Relaxed structures: CuSn with Zn on 2 of 10 Cu sites and In on 5 of 10 Sn sites

The cell and atoms relaxed within their starting symmetry. The learned potential PET-MAD chose the sites of any additives.

The crystal (Cu8In5Sn5Zn2), relaxed in r2SCAN:
20
Lattice="6.5266 0.001 -0.034 0.0011 7.23 0.0013 -0.1039 -3.6136 8.0256" pbc="T T T"
Cu 3.22 3.614 0.014
Cu 6.489 7.187 -0.024
Sn 0.967 4.829 0.83
Sn 4.19 5.981 0.846
Cu 1.94 0.011 1.593
Cu 5.206 3.625 1.575
Sn 6.202 1.255 2.28
Sn 2.925 2.405 2.391
Cu 3.933 0.044 3.159
Cu 0.638 3.612 3.21
In 4.847 4.814 3.93
In 1.691 -1.237 4.026
Zn 5.841 0.05 4.757
Cu 2.613 3.582 4.782
In 3.403 1.114 5.596
Sn 0.378 2.482 5.63
Zn 4.471 3.555 6.405
Cu 1.138 0.036 6.455
In 2.102 -2.359 7.191
In 5.412 -1.196 7.242
